Relaxed point defects in TaTi2N3 (C2/m)

Each is one defect in a periodic cell, named by the atoms that it adds and removes. Nearby atoms may have rearranged, and its site needn't be the most stable one. Unless it was free, the lattice is the bulk crystal's, which may come from another functional.

One interstitial H atom (HN24Ta8Ti16), relaxed in r2SCAN with the lattice free:
49
Lattice="-6.1271 -4.5545 -4.9779 1.7362 0.0022 9.9718 -6.1281 4.5535 -4.9757" pbc="T T T"
N -11.352 -0.007 -8.752
N -9.651 0.006 -6.214
Ta -6.18 -3.037 -4.981
Ta -8.689 -1.537 -5.01
Ti -6.173 0.014 -4.999
Ta -8.67 1.517 -5.009
Ta -6.171 3.016 -5.006
N -5.233 -1.507 -3.772
N -5.211 1.508 -3.759
N -7.871 0.007 -3.705
Ti -7.01 -1.507 -2.55
Ti -4.354 -3.057 -2.53
Ti -9.617 0.008 -2.483
Ti -4.394 -0.021 -2.474
Ti -6.979 1.5 -2.472
Ti -4.394 3.076 -2.479
N -6.096 -3.039 -1.434
N -6.127 -0.029 -1.285
N -3.503 1.502 -1.272
N -6.101 3.065 -1.313
N -8.743 -1.529 -1.243
N -3.513 -1.521 -1.238
N -8.764 1.497 -1.245
Ta -5.303 -1.545 0.003
Ti -7.815 -0.013 -0.029
Ti -2.548 0.012 -0.036
Ta -5.294 1.532 -0.009
H -6.117 -3.068 0.608
N -4.365 -0.014 1.217
N -4.366 3.051 1.236
N -4.265 -3.047 1.261
N -1.768 -1.511 1.285
N -7.079 -1.411 1.343
N -7.022 1.506 1.284
N -1.784 1.49 1.288
Ti -6.154 -3.049 2.476
Ti -3.487 -1.501 2.49
Ti -6.13 0.014 2.513
Ti -0.869 -0.006 2.455
Ti -3.499 1.484 2.484
Ti -6.118 3.032 2.529
N -5.217 -1.509 3.664
N -2.627 0.016 3.748
N -5.207 1.489 3.66
Ta -1.702 -1.53 4.935
Ti 0.816 -0.011 4.964
Ta -1.662 1.53 4.983
N -0.94 -0.107 6.315
N 0.88 0.013 8.649
